Relaxed structures from a DFT study of Ti on P's site in free-standing monolayer phosphorene

They can include metastable forms and reference structures, such as a clean host or a free molecule. Learned potentials proposed many of the starting structures, and made any amorphous part.

A slab (P143Ti, charge +2, net moment 1 μB), relaxed in r2SCAN+rVV10:
144
Lattice="19.7268 0 0 0 27.5215 0 0 0 18" pbc="T T F"
P 0.005 27.123 7.515
P 3.34 27.09 7.744
P 1.642 25.653 7.779
P 18.077 25.663 7.832
P 1.655 2.811 7.906
P 4.976 25.606 7.866
P 14.762 25.604 7.931
P 6.604 27.105 7.894
P 16.394 27.102 7.88
P 8.238 25.624 7.976
P 11.498 25.623 7.999
P 9.869 27.101 7.978
P 13.133 27.097 7.959
P 4.913 2.724 8.066
P 8.229 2.731 8.065
P 11.521 2.733 8.08
P 14.811 2.686 8.118
P 6.57 4.178 8.149
P 9.876 4.2 8.147
P 19.675 4.183 8.099
P 3.316 4.255 8.082
P 9.857 22.499 8.147
P 19.715 22.476 8.082
P 18.127 2.617 8.163
P 16.494 4.102 8.216
P 13.185 4.176 8.17
P 1.653 21.04 8.204
P 8.205 21.04 8.228
P 11.51 21.041 8.228
P 18.053 21.039 8.205
P 4.901 21.083 8.247
P 3.258 22.547 8.158
P 6.568 22.519 8.154
P 13.145 22.521 8.163
P 16.462 22.564 8.179
P 1.643 7.3 8.296
P 4.937 7.309 8.286
P 8.22 7.302 8.289
P 11.519 7.294 8.3
P 14.812 7.281 8.31
P 18.085 7.281 8.317
P 13.169 8.748 8.347
P 3.286 8.769 8.332
P 6.581 8.775 8.332
P 9.873 8.756 8.336
P 19.72 8.758 8.339
P 3.285 17.938 8.344
P 6.565 17.947 8.344
P 9.86 17.948 8.347
P 13.158 17.949 8.346
P 16.437 17.94 8.346
P 19.724 17.935 8.338
P 14.819 21.096 8.254
P 16.448 8.752 8.353
P 1.644 11.883 8.391
P 4.932 11.885 8.389
P 8.222 11.888 8.39
P 11.51 11.887 8.392
P 14.799 11.883 8.396
P 18.084 11.881 8.395
P 13.155 13.348 8.4
P 16.441 13.35 8.4
P 0 13.35 8.398
P 3.287 13.352 8.396
P 6.576 13.353 8.396
P 9.867 13.351 8.396
P 1.643 16.468 8.367
P 4.928 16.472 8.371
P 8.214 16.485 8.372
P 11.509 16.49 8.375
P 14.794 16.475 8.375
P 18.078 16.469 8.37
P 3.212 0.332 9.838
Ti 0.344 27.266 9.842
P 1.618 1.789 9.868
P 1.556 24.949 9.938
P 6.571 0.345 10.012
P 16.442 0.255 10.015
P 4.943 24.978 10.024
P 18.173 25.025 9.994
P 13.144 0.338 10.078
P 9.859 0.369 10.085
P 18.248 1.458 10.114
P 4.895 1.768 10.117
P 8.204 1.822 10.118
P 11.513 1.819 10.136
P 19.707 23.446 10.105
P 8.22 24.904 10.11
P 11.496 24.89 10.129
P 14.771 24.95 10.082
P 14.823 1.758 10.155
P 0.017 4.878 10.238
P 3.288 4.914 10.226
P 9.852 23.426 10.196
P 13.159 23.446 10.208
P 6.55 23.468 10.19
P 3.273 23.557 10.193
P 16.476 23.566 10.216
P 6.572 4.918 10.274
P 9.866 4.92 10.277
P 13.164 4.91 10.296
P 16.458 4.883 10.321
P 1.64 6.369 10.341
P 4.929 6.387 10.336
P 8.218 6.385 10.343
P 1.635 20.308 10.331
P 18.084 20.308 10.333
P 11.518 6.378 10.354
P 14.818 6.364 10.366
P 18.104 6.351 10.369
P 0.004 9.551 10.444
P 3.289 9.552 10.44
P 6.579 9.556 10.441
P 9.866 9.553 10.443
P 3.277 18.837 10.407
P 6.562 18.843 10.408
P 9.858 18.843 10.412
P 16.44 18.839 10.409
P 19.723 18.834 10.398
P 13.158 18.85 10.409
P 4.915 20.313 10.364
P 8.209 20.309 10.354
P 11.506 20.308 10.354
P 14.805 20.319 10.368
P 13.158 9.552 10.45
P 16.444 9.552 10.456
P 1.646 11.025 10.469
P 4.933 11.025 10.467
P 8.225 11.024 10.468
P 11.512 11.017 10.469
P 14.8 11.022 10.475
P 18.088 11.024 10.475
P 0 14.191 10.483
P 3.287 14.192 10.482
P 6.575 14.195 10.482
P 9.863 14.204 10.479
P 13.15 14.198 10.484
P 16.44 14.194 10.485
P 1.642 15.664 10.467
P 4.93 15.665 10.47
P 8.216 15.669 10.47
P 11.509 15.668 10.472
P 14.796 15.665 10.474
P 18.084 15.665 10.47

A slab (P143Ti, charge +1), relaxed in r2SCAN+rVV10:
144
Lattice="19.7268 0 0 0 27.5215 0 0 0 18" pbc="T T F"
P 0.006 27.122 7.524
P 1.647 25.655 7.806
P 3.344 27.092 7.788
P 1.653 2.791 7.948
P 4.981 25.609 7.904
P 18.075 25.672 7.866
P 6.612 27.105 7.933
P 16.386 27.105 7.909
P 8.243 25.621 8.016
P 11.498 25.618 8.04
P 14.756 25.603 7.967
P 9.871 27.102 8.018
P 13.129 27.1 7.995
P 4.915 2.715 8.096
P 8.229 2.725 8.093
P 11.517 2.725 8.104
P 14.805 2.682 8.138
P 3.311 4.237 8.11
P 19.678 4.17 8.116
P 19.715 22.483 8.101
P 18.121 2.616 8.176
P 16.488 4.102 8.222
P 6.569 4.173 8.171
P 9.874 4.201 8.162
P 13.18 4.178 8.18
P 1.655 21.049 8.216
P 8.208 21.043 8.238
P 11.511 21.04 8.235
P 18.052 21.049 8.215
P 6.572 22.524 8.176
P 9.86 22.507 8.168
P 13.144 22.528 8.184
P 3.261 22.554 8.177
P 16.463 22.574 8.2
P 1.643 7.294 8.3
P 4.937 7.303 8.295
P 8.22 7.295 8.295
P 11.517 7.288 8.3
P 14.809 7.278 8.309
P 18.083 7.278 8.317
P 3.287 8.762 8.333
P 6.581 8.77 8.334
P 9.872 8.757 8.332
P 13.166 8.75 8.341
P 16.446 8.75 8.348
P 19.72 8.753 8.336
P 3.287 17.942 8.344
P 16.436 17.944 8.345
P 19.725 17.939 8.337
P 6.567 17.951 8.344
P 9.862 17.954 8.346
P 13.158 17.955 8.342
P 4.903 21.09 8.26
P 14.821 21.103 8.265
P 1.645 11.883 8.384
P 4.934 11.884 8.385
P 8.224 11.886 8.385
P 11.51 11.883 8.383
P 14.796 11.881 8.388
P 18.082 11.881 8.386
P -0.001 13.349 8.39
P 3.289 13.351 8.39
P 6.578 13.353 8.392
P 9.868 13.355 8.388
P 13.154 13.352 8.392
P 16.439 13.35 8.392
P 1.644 16.473 8.362
P 4.93 16.476 8.367
P 8.217 16.486 8.366
P 11.51 16.489 8.367
P 14.793 16.477 8.367
P 18.078 16.475 8.364
P 3.221 0.327 9.885
P 1.607 1.762 9.91
Ti 0.298 27.252 9.855
P 6.577 0.347 10.047
P 16.431 0.261 10.041
P 1.555 24.952 9.963
P 18.176 25.026 10.024
P 13.142 0.343 10.11
P 9.861 0.374 10.121
P 18.236 1.464 10.126
P 4.901 1.769 10.147
P 8.207 1.83 10.148
P 19.709 23.447 10.125
P 8.224 24.896 10.147
P 14.768 24.946 10.115
P 4.949 24.973 10.058
P 11.513 1.832 10.162
P 14.817 1.77 10.178
P 0.013 4.879 10.249
P 3.287 4.913 10.246
P 9.855 23.413 10.222
P 13.16 23.433 10.233
P 6.553 23.459 10.216
P 3.274 23.557 10.214
P 16.477 23.565 10.241
P 11.498 24.885 10.168
P 6.574 4.921 10.292
P 9.867 4.923 10.289
P 13.161 4.913 10.303
P 16.453 4.886 10.324
P 1.637 6.369 10.347
P 4.928 6.388 10.347
P 1.636 20.306 10.337
P 18.084 20.306 10.338
P 8.22 6.392 10.351
P 11.518 6.388 10.358
P 14.815 6.371 10.366
P 18.1 6.354 10.37
P 13.157 9.55 10.442
P 0.002 9.552 10.436
P 3.289 9.554 10.436
P 6.58 9.557 10.438
P 9.867 9.55 10.436
P 16.442 9.552 10.447
P 3.278 18.835 10.408
P 6.565 18.838 10.41
P 9.861 18.835 10.413
P 13.159 18.843 10.408
P 16.44 18.837 10.41
P 19.723 18.834 10.397
P 4.918 20.309 10.372
P 8.212 20.307 10.361
P 11.507 20.308 10.358
P 14.804 20.317 10.375
P 1.645 11.025 10.46
P 4.934 11.026 10.462
P 8.227 11.027 10.462
P 11.512 11.022 10.46
P 14.798 11.025 10.466
P 18.086 11.024 10.464
P -0.001 14.192 10.472
P 3.287 14.193 10.473
P 6.578 14.195 10.476
P 9.865 14.202 10.471
P 13.15 14.195 10.475
P 16.438 14.194 10.475
P 1.642 15.664 10.458
P 4.932 15.664 10.463
P 8.219 15.671 10.461
P 11.51 15.673 10.462
P 14.795 15.666 10.464
P 18.083 15.664 10.46

A slab (P143Ti, charge +1), relaxed in r2SCAN+rVV10:
144
Lattice="19.7268 0 0 0 27.5215 0 0 0 18" pbc="T T F"
P 0.134 26.381 7.331
P 14.764 25.623 8.132
P 13.114 27.093 8.147
P 16.442 27.08 8.129
P 14.791 2.645 8.21
P 8.235 2.697 8.183
P 11.514 2.691 8.162
P 3.333 4.14 8.215
P 13.172 4.149 8.169
P 16.449 4.103 8.209
P 6.596 4.174 8.186
P 9.877 4.171 8.164
P 1.646 7.268 8.249
P 4.936 7.286 8.185
P 8.23 7.291 8.164
P 11.523 7.282 8.164
P 14.814 7.27 8.185
P 0.004 8.735 8.219
P 3.283 8.746 8.196
P 13.172 8.746 8.172
P 16.455 8.741 8.197
P 6.58 8.759 8.168
P 9.88 8.759 8.159
P 1.644 11.877 8.199
P 4.932 11.879 8.185
P 8.222 11.879 8.176
P 11.513 11.881 8.174
P 14.798 11.881 8.183
P 18.086 11.877 8.197
P 0.001 13.347 8.193
P 3.287 13.347 8.189
P 6.577 13.349 8.18
P 9.866 13.35 8.177
P 16.443 13.348 8.187
P 13.155 13.353 8.178
P 1.637 16.477 8.198
P 4.926 16.478 8.192
P 8.215 16.483 8.188
P 11.503 16.486 8.188
P 14.791 16.483 8.192
P 18.077 16.48 8.197
P 3.281 17.947 8.204
P 19.721 17.948 8.206
P 6.567 17.952 8.197
P 9.857 17.956 8.198
P 13.149 17.956 8.201
P 16.435 17.953 8.2
P 1.633 21.083 8.229
P 4.909 21.098 8.226
P 8.197 21.078 8.217
P 11.496 21.068 8.213
P 14.801 21.087 8.233
P 18.081 21.101 8.222
P 9.849 22.54 8.221
P 13.141 22.539 8.214
P 16.436 22.566 8.241
P 17.999 25.504 8.161
P 8.171 25.631 8.249
P 11.469 25.616 8.173
P 9.826 27.092 8.192
P 4.981 2.674 8.294
P 18.092 7.266 8.254
P 0.007 22.57 8.263
P 3.258 22.57 8.272
P 6.559 22.558 8.253
P 4.871 25.627 8.345
P 6.523 27.103 8.29
P 18.123 2.662 8.412
P 19.721 4.174 8.381
P 3.297 27.184 8.444
P 1.642 2.738 8.5
Ti 0.095 0.763 8.964
P 1.439 26.207 9.044
P 16.388 0.318 10.233
P 13.12 0.371 10.247
P 9.876 0.409 10.274
P 14.775 1.81 10.291
P 8.265 1.895 10.286
P 11.515 1.871 10.255
P 3.315 4.991 10.312
P 6.61 5.009 10.271
P 9.877 4.997 10.255
P 13.153 4.971 10.26
P 16.443 4.958 10.308
P 14.802 6.429 10.272
P 4.954 6.464 10.276
P 8.247 6.481 10.258
P 11.525 6.458 10.255
P 0.003 9.589 10.295
P 3.296 9.585 10.28
P 6.583 9.578 10.26
P 9.873 9.575 10.252
P 13.159 9.575 10.261
P 16.438 9.585 10.28
P 8.229 11.046 10.262
P 11.515 11.046 10.26
P 1.651 11.054 10.29
P 4.942 11.052 10.273
P 14.795 11.053 10.271
P 18.082 11.054 10.287
P 3.288 14.174 10.278
P 6.577 14.173 10.27
P 9.863 14.175 10.267
P 13.149 14.177 10.269
P 16.435 14.175 10.275
P 19.724 14.175 10.28
P 1.642 15.643 10.283
P 4.932 15.643 10.277
P 8.219 15.644 10.273
P 11.505 15.647 10.272
P 14.792 15.646 10.277
P 18.079 15.644 10.282
P 3.28 18.76 10.298
P 6.565 18.768 10.29
P 9.854 18.769 10.293
P 13.143 18.768 10.295
P 16.433 18.772 10.292
P 19.714 18.764 10.299
P 1.635 20.227 10.306
P 4.918 20.234 10.302
P 8.209 20.238 10.3
P 11.499 20.239 10.3
P 14.787 20.24 10.311
P 18.076 20.239 10.3
P 9.86 23.352 10.315
P 13.145 23.379 10.295
P 16.422 23.412 10.328
P 8.212 24.82 10.344
P 11.491 24.836 10.281
P 14.77 24.87 10.251
P 18.11 24.864 10.323
P 6.62 0.442 10.371
P 18.094 1.655 10.431
P 5.044 1.975 10.423
P 0.001 5.04 10.423
P 1.681 6.477 10.351
P 18.049 6.473 10.357
P 3.291 23.299 10.389
P 6.575 23.339 10.36
P 19.669 23.304 10.383
P 4.916 24.799 10.429
P 3.394 0.545 10.505
P 1.648 1.857 10.547
P 1.617 24.691 10.669

A slab (P143Ti, charge +1, net moment 2 μB), relaxed in r2SCAN+rVV10:
144
Lattice="19.7268 0 0 0 27.5215 0 0 0 18" pbc="T T F"
P 0.001 27.114 7.478
P 4.965 25.597 7.918
P 14.763 25.596 7.916
P 1.644 25.668 7.858
P 18.085 25.667 7.857
P 3.343 27.098 7.898
P 6.607 27.074 7.899
P 9.864 27.064 7.919
P 13.122 27.075 7.9
P 16.385 27.097 7.896
P 8.219 2.78 8.016
P 11.51 2.78 8.015
P 8.232 25.589 7.96
P 11.496 25.59 7.96
P 4.931 2.738 8.078
P 14.798 2.739 8.077
P 6.557 4.226 8.137
P 9.864 4.246 8.112
P 13.172 4.227 8.136
P 0.001 22.486 8.143
P 9.864 22.466 8.146
P 1.643 2.629 8.203
P 18.085 2.63 8.2
P 0.001 4.087 8.238
P 3.245 4.154 8.214
P 16.483 4.155 8.213
P 8.208 21.012 8.241
P 11.521 21.012 8.241
P 6.575 22.495 8.171
P 13.154 22.495 8.171
P 3.262 22.553 8.206
P 16.467 22.553 8.206
P 4.921 7.294 8.329
P 8.215 7.318 8.303
P 11.513 7.318 8.303
P 14.807 7.295 8.328
P 1.66 21.044 8.255
P 18.069 21.044 8.255
P 4.897 21.075 8.28
P 14.832 21.076 8.28
P 1.639 7.265 8.361
P 18.09 7.265 8.361
P 0.001 8.735 8.397
P 3.269 8.746 8.387
P 16.459 8.747 8.387
P 6.56 8.769 8.363
P 9.864 8.78 8.352
P 13.168 8.77 8.363
P 1.642 11.873 8.432
P 4.927 11.879 8.425
P 8.218 11.885 8.418
P 11.51 11.885 8.418
P 14.801 11.879 8.424
P 18.086 11.873 8.432
P 0.001 13.343 8.437
P 3.283 13.344 8.434
P 6.571 13.347 8.427
P 9.864 13.349 8.422
P 13.158 13.347 8.427
P 16.446 13.344 8.434
P 1.644 16.468 8.41
P 4.927 16.467 8.407
P 8.215 16.476 8.401
P 11.514 16.476 8.401
P 14.802 16.467 8.406
P 18.085 16.468 8.41
P 0.001 17.936 8.382
P 3.286 17.936 8.383
P 6.566 17.938 8.374
P 9.864 17.935 8.373
P 13.163 17.938 8.374
P 16.443 17.936 8.382
Ti 0.002 27.189 9.847
P 3.36 0.295 10.024
P 16.368 0.295 10.021
P 6.622 0.355 10.001
P 9.864 0.379 10.006
P 13.107 0.356 10.001
P 1.53 25.01 10.018
P 18.2 25.01 10.018
P 4.975 1.78 10.101
P 8.233 1.832 10.054
P 11.496 1.832 10.053
P 14.754 1.781 10.1
P 8.231 24.882 10.098
P 11.497 24.883 10.098
P 4.967 24.954 10.069
P 14.762 24.955 10.068
P 1.615 1.539 10.161
P 18.115 1.538 10.156
P 0.001 23.436 10.174
P 6.569 23.443 10.203
P 9.865 23.411 10.186
P 13.16 23.443 10.202
P 3.261 23.579 10.229
P 16.468 23.58 10.229
P 0.001 4.857 10.349
P 3.296 4.886 10.331
P 6.582 4.92 10.275
P 9.864 4.93 10.254
P 13.147 4.92 10.274
P 16.433 4.886 10.331
P 8.22 6.392 10.35
P 11.509 6.392 10.35
P 1.638 6.341 10.414
P 18.09 6.341 10.414
P 4.929 6.373 10.379
P 14.8 6.373 10.378
P 0.001 18.835 10.442
P 3.284 18.834 10.445
P 6.566 18.838 10.436
P 9.864 18.829 10.435
P 13.163 18.838 10.436
P 16.445 18.834 10.445
P 1.643 20.307 10.38
P 4.922 20.311 10.397
P 8.218 20.297 10.371
P 11.511 20.297 10.371
P 14.807 20.311 10.397
P 18.086 20.307 10.38
P 0.001 9.543 10.496
P 3.287 9.546 10.489
P 16.442 9.546 10.489
P 6.575 9.553 10.471
P 9.864 9.555 10.463
P 13.154 9.553 10.471
P 1.643 11.017 10.512
P 4.929 11.02 10.503
P 8.219 11.022 10.494
P 11.51 11.022 10.494
P 14.8 11.02 10.503
P 18.086 11.017 10.512
P 0.001 14.186 10.522
P 3.287 14.187 10.519
P 6.576 14.19 10.512
P 9.864 14.196 10.506
P 13.153 14.19 10.512
P 16.442 14.187 10.519
P 1.643 15.659 10.508
P 4.931 15.658 10.505
P 8.218 15.662 10.498
P 11.511 15.662 10.498
P 14.798 15.658 10.505
P 18.085 15.659 10.508

A slab (P143Ti, net moment 1 μB), relaxed in r2SCAN+rVV10:
144
Lattice="19.7268 0 0 0 27.5215 0 0 0 18" pbc="T T F"
P 0 27.117 7.49
P 4.968 25.596 7.934
P 14.759 25.596 7.931
P 1.645 25.671 7.873
P 18.083 25.671 7.872
P 3.347 27.098 7.911
P 6.609 27.077 7.919
P 9.863 27.068 7.942
P 13.119 27.077 7.917
P 16.381 27.098 7.91
P 8.219 2.767 8.021
P 11.509 2.767 8.02
P 8.233 25.589 7.98
P 11.494 25.589 7.979
P 4.932 2.727 8.083
P 14.796 2.727 8.082
P 6.558 4.219 8.128
P 9.864 4.239 8.101
P 13.17 4.219 8.126
P 0.001 22.491 8.145
P 9.863 22.47 8.139
P 1.643 2.62 8.207
P 18.085 2.619 8.205
P 0.001 4.077 8.23
P 3.244 4.145 8.209
P 16.484 4.144 8.207
P 1.66 21.049 8.247
P 8.209 21.01 8.226
P 11.518 21.01 8.225
P 18.068 21.049 8.246
P 6.575 22.497 8.166
P 13.152 22.497 8.164
P 3.261 22.558 8.205
P 16.467 22.558 8.204
P 1.639 7.263 8.347
P 4.921 7.292 8.312
P 8.215 7.317 8.281
P 11.512 7.317 8.28
P 14.806 7.292 8.309
P 18.089 7.263 8.346
P 6.559 8.771 8.346
P 9.864 8.783 8.332
P 13.168 8.771 8.344
P 4.895 21.078 8.272
P 14.833 21.078 8.27
P 0.001 8.733 8.381
P 3.269 8.746 8.372
P 16.459 8.746 8.37
P 1.642 11.873 8.42
P 4.927 11.878 8.412
P 8.218 11.884 8.402
P 11.51 11.884 8.401
P 14.8 11.878 8.409
P 18.086 11.873 8.419
P 0.001 13.342 8.428
P 3.283 13.344 8.425
P 6.57 13.349 8.416
P 13.157 13.348 8.414
P 16.445 13.344 8.422
P 9.863 13.352 8.408
P 1.643 16.467 8.398
P 4.927 16.463 8.393
P 8.214 16.47 8.384
P 11.513 16.47 8.383
P 14.801 16.463 8.39
P 18.085 16.467 8.396
P 0.001 17.934 8.37
P 3.286 17.934 8.37
P 6.565 17.937 8.357
P 9.863 17.933 8.354
P 13.162 17.937 8.355
P 16.441 17.934 8.368
Ti 0 27.189 9.857
P 3.362 0.296 10.035
P 16.365 0.295 10.034
P 6.622 0.357 10.019
P 9.864 0.383 10.027
P 13.105 0.357 10.017
P 1.528 25.008 10.03
P 18.199 25.008 10.029
P 4.975 1.786 10.111
P 8.232 1.84 10.063
P 11.496 1.84 10.062
P 14.753 1.786 10.109
P 4.971 24.946 10.082
P 8.231 24.873 10.114
P 11.497 24.873 10.113
P 14.756 24.946 10.079
P 1.612 1.536 10.167
P 18.115 1.536 10.165
P 9.864 4.931 10.239
P 0 23.432 10.179
P 6.569 23.427 10.202
P 9.864 23.396 10.183
P 13.158 23.427 10.2
P 3.26 23.574 10.231
P 16.467 23.574 10.23
P 0 4.857 10.336
P 3.297 4.887 10.32
P 6.584 4.921 10.262
P 13.145 4.921 10.26
P 16.431 4.888 10.318
P 8.221 6.397 10.328
P 11.507 6.398 10.327
P 1.637 6.342 10.399
P 18.09 6.342 10.398
P 4.93 6.376 10.362
P 14.798 6.376 10.359
P 9.864 9.55 10.442
P 0 18.834 10.429
P 3.284 18.831 10.432
P 6.568 18.832 10.418
P 9.864 18.822 10.415
P 13.16 18.832 10.416
P 16.443 18.831 10.43
P 1.643 20.305 10.368
P 4.923 20.308 10.385
P 8.219 20.295 10.354
P 11.509 20.295 10.353
P 14.804 20.308 10.382
P 18.084 20.305 10.367
P 0 9.54 10.479
P 3.287 9.543 10.473
P 6.576 9.548 10.453
P 13.152 9.548 10.451
P 16.44 9.543 10.471
P 1.642 11.014 10.497
P 4.93 11.018 10.488
P 8.22 11.022 10.476
P 11.509 11.022 10.475
P 14.798 11.018 10.485
P 18.085 11.014 10.496
P 0 14.186 10.51
P 3.287 14.187 10.508
P 6.577 14.188 10.5
P 9.864 14.193 10.492
P 13.151 14.187 10.498
P 16.44 14.187 10.506
P 1.643 15.659 10.495
P 4.932 15.659 10.491
P 8.218 15.664 10.482
P 11.51 15.664 10.48
P 14.796 15.659 10.488
P 18.084 15.659 10.493

A slab (P143Ti, net moment 1 μB), relaxed in r2SCAN+rVV10:
144
Lattice="19.7268 0 0 0 27.5215 0 0 0 18" pbc="T T F"
P 0.003 27.121 7.483
P 4.971 25.602 7.93
P 14.761 25.602 7.931
P 1.649 25.677 7.868
P 18.084 25.676 7.868
P 3.35 27.106 7.909
P 6.613 27.083 7.915
P 9.867 27.074 7.939
P 13.121 27.084 7.916
P 16.383 27.105 7.907
P 8.222 2.776 8.021
P 11.511 2.776 8.021
P 8.237 25.595 7.977
P 11.497 25.595 7.978
P 4.935 2.736 8.083
P 14.797 2.737 8.083
P 6.561 4.228 8.13
P 9.867 4.248 8.105
P 13.172 4.229 8.13
P 0.003 22.496 8.145
P 9.867 22.476 8.143
P 1.646 2.627 8.209
P 18.087 2.627 8.21
P 0.003 4.084 8.235
P 3.247 4.153 8.211
P 16.486 4.153 8.211
P 8.212 21.015 8.232
P 11.521 21.015 8.232
P 1.662 21.054 8.25
P 18.07 21.054 8.25
P 6.579 22.503 8.168
P 13.155 22.502 8.168
P 3.264 22.564 8.206
P 16.469 22.564 8.207
P 4.924 7.301 8.315
P 8.218 7.325 8.287
P 11.515 7.325 8.287
P 14.808 7.301 8.316
P 9.867 8.792 8.339
P 4.898 21.083 8.275
P 14.835 21.083 8.276
P 1.641 7.271 8.351
P 18.091 7.271 8.351
P 0.003 8.741 8.386
P 3.272 8.754 8.376
P 6.562 8.779 8.351
P 13.17 8.78 8.352
P 16.461 8.754 8.377
P 1.645 11.881 8.426
P 4.93 11.886 8.418
P 8.221 11.892 8.41
P 11.512 11.892 8.411
P 14.802 11.886 8.419
P 18.088 11.881 8.427
P 0.003 13.35 8.434
P 3.286 13.352 8.43
P 6.573 13.356 8.423
P 9.867 13.36 8.418
P 13.159 13.356 8.424
P 16.447 13.352 8.431
P 1.646 16.473 8.404
P 4.93 16.47 8.4
P 8.217 16.477 8.393
P 11.516 16.477 8.394
P 14.803 16.47 8.401
P 18.087 16.473 8.405
P 0.003 17.941 8.376
P 3.289 17.94 8.375
P 6.568 17.944 8.364
P 9.867 17.941 8.363
P 13.164 17.944 8.365
P 16.443 17.94 8.376
Ti 0.004 27.195 9.85
P 3.367 0.302 10.034
P 16.366 0.301 10.031
P 6.626 0.363 10.015
P 9.867 0.388 10.024
P 13.107 0.363 10.016
P 1.53 25.015 10.025
P 18.203 25.015 10.027
P 4.979 1.793 10.109
P 8.235 1.846 10.062
P 11.498 1.846 10.062
P 14.755 1.792 10.109
P 8.234 24.881 10.113
P 11.499 24.881 10.113
P 4.974 24.954 10.078
P 14.759 24.955 10.08
P 1.616 1.542 10.169
P 18.117 1.541 10.168
P 9.866 4.938 10.243
P 0.003 23.44 10.177
P 6.572 23.436 10.202
P 9.867 23.404 10.185
P 13.161 23.436 10.202
P 3.263 23.583 10.23
P 16.47 23.583 10.231
P 0.003 4.864 10.341
P 3.3 4.895 10.323
P 6.586 4.928 10.264
P 13.147 4.928 10.265
P 16.433 4.894 10.323
P 8.223 6.405 10.333
P 11.509 6.405 10.334
P 1.641 6.349 10.403
P 18.092 6.349 10.403
P 4.933 6.383 10.364
P 14.8 6.383 10.366
P 0.003 18.842 10.434
P 3.287 18.839 10.436
P 6.57 18.841 10.425
P 9.866 18.831 10.424
P 13.163 18.84 10.426
P 16.447 18.839 10.437
P 1.646 20.312 10.372
P 4.926 20.316 10.389
P 8.221 20.303 10.361
P 11.512 20.303 10.361
P 14.807 20.316 10.39
P 18.087 20.313 10.372
P 0.003 9.548 10.484
P 3.29 9.55 10.477
P 6.578 9.555 10.459
P 9.866 9.557 10.45
P 13.155 9.555 10.46
P 16.443 9.55 10.478
P 1.645 11.021 10.503
P 4.932 11.025 10.493
P 8.222 11.029 10.484
P 11.511 11.029 10.485
P 14.801 11.025 10.494
P 18.088 11.021 10.504
P 0.003 14.193 10.517
P 3.29 14.194 10.514
P 6.579 14.195 10.508
P 9.866 14.201 10.501
P 13.154 14.195 10.509
P 16.443 14.194 10.515
P 1.646 15.666 10.501
P 4.934 15.666 10.498
P 8.22 15.671 10.491
P 11.512 15.671 10.491
P 14.799 15.666 10.499
P 18.087 15.666 10.502

A slab (P143Ti, charge +1), relaxed in HSE06:
144
Lattice="19.7035 0 0 0 27.4992 0 0 0 18" pbc="T T F"
P -0.001 27.102 7.528
P 1.636 25.632 7.793
P 18.049 25.639 7.839
P 3.333 27.065 7.771
P 1.652 2.797 7.932
P 4.971 25.585 7.892
P 6.596 27.084 7.929
P 16.367 27.077 7.894
P 8.228 25.601 8.007
P 11.48 25.597 8.03
P 14.735 25.579 7.951
P 9.856 27.082 8.013
P 13.112 27.078 7.986
P 4.906 2.711 8.095
P 8.22 2.712 8.093
P 11.507 2.711 8.108
P 14.794 2.668 8.147
P 3.312 4.239 8.104
P 19.65 4.168 8.119
P 19.687 22.454 8.095
P 18.106 2.604 8.186
P 16.473 4.086 8.236
P 6.564 4.163 8.166
P 9.865 4.186 8.162
P 13.169 4.161 8.187
P 1.65 21.024 8.217
P 8.195 21.026 8.232
P 11.493 21.023 8.23
P 18.024 21.023 8.215
P 3.252 22.531 8.176
P 6.559 22.506 8.169
P 9.844 22.489 8.16
P 13.125 22.508 8.175
P 16.44 22.552 8.197
P 1.641 7.286 8.301
P 4.932 7.294 8.292
P 8.212 7.284 8.294
P 11.505 7.274 8.306
P 14.791 7.264 8.317
P 18.062 7.266 8.325
P 9.862 8.744 8.339
P 13.151 8.736 8.35
P 19.695 8.742 8.343
P 3.283 8.754 8.335
P 6.576 8.76 8.335
P 3.279 17.923 8.347
P 6.557 17.933 8.344
P 9.847 17.936 8.347
P 13.139 17.937 8.345
P 16.414 17.926 8.349
P 19.698 17.919 8.342
P 4.896 21.068 8.254
P 14.799 21.082 8.262
P 16.426 8.737 8.357
P 1.641 11.869 8.391
P 4.927 11.871 8.389
P 8.213 11.872 8.39
P 11.495 11.869 8.392
P 14.777 11.867 8.397
P 18.059 11.866 8.396
P 3.283 13.337 8.396
P 6.57 13.339 8.396
P 9.855 13.34 8.396
P 13.137 13.337 8.401
P 16.418 13.335 8.401
P 19.701 13.335 8.398
P 1.639 16.454 8.368
P 4.922 16.458 8.371
P 8.204 16.468 8.37
P 11.493 16.472 8.372
P 14.773 16.46 8.374
P 18.053 16.456 8.371
Ti 0.35 27.241 9.836
P 3.211 0.319 9.857
P 1.613 1.784 9.892
P 1.548 24.919 9.935
P 16.421 0.235 10.019
P 6.561 0.338 10.034
P 4.938 24.956 10.036
P 18.148 25.002 9.987
P 13.127 0.326 10.095
P 9.846 0.36 10.108
P 18.232 1.44 10.121
P 4.882 1.763 10.133
P 8.193 1.82 10.136
P 19.675 23.424 10.103
P 8.209 24.879 10.126
P 11.481 24.868 10.145
P 14.746 24.929 10.087
P 14.81 1.747 10.172
P 11.501 1.817 10.153
P 0.017 4.874 10.241
P 3.285 4.909 10.231
P 6.54 23.441 10.195
P 9.839 23.396 10.2
P 13.141 23.416 10.211
P 3.266 23.536 10.195
P 16.454 23.548 10.22
P 6.566 4.91 10.274
P 9.855 4.909 10.277
P 13.146 4.898 10.296
P 16.436 4.876 10.324
P 1.639 6.364 10.336
P 4.925 6.38 10.331
P 8.211 6.378 10.338
P 1.631 20.285 10.327
P 8.2 20.292 10.343
P 11.489 20.293 10.342
P 18.059 20.286 10.326
P 18.08 6.344 10.366
P 11.504 6.372 10.35
P 14.798 6.357 10.361
P 0.002 9.539 10.432
P 3.286 9.541 10.426
P 6.572 9.543 10.428
P 9.855 9.537 10.43
P 13.14 9.536 10.438
P 16.422 9.539 10.443
P 3.274 18.817 10.397
P 6.555 18.824 10.395
P 9.845 18.821 10.399
P 13.138 18.829 10.397
P 16.415 18.82 10.401
P 19.696 18.815 10.389
P 4.91 20.293 10.354
P 14.782 20.301 10.36
P 1.643 11.011 10.455
P 4.928 11.012 10.453
P 8.216 11.013 10.455
P 11.497 11.007 10.456
P 14.779 11.01 10.463
P 18.064 11.01 10.461
P 3.282 14.178 10.467
P 6.568 14.18 10.468
P 9.851 14.187 10.466
P 13.132 14.182 10.471
P 16.416 14.179 10.472
P 19.701 14.176 10.469
P 1.639 15.647 10.453
P 4.924 15.649 10.455
P 18.06 15.649 10.455
P 8.207 15.656 10.454
P 11.494 15.658 10.456
P 14.775 15.651 10.458
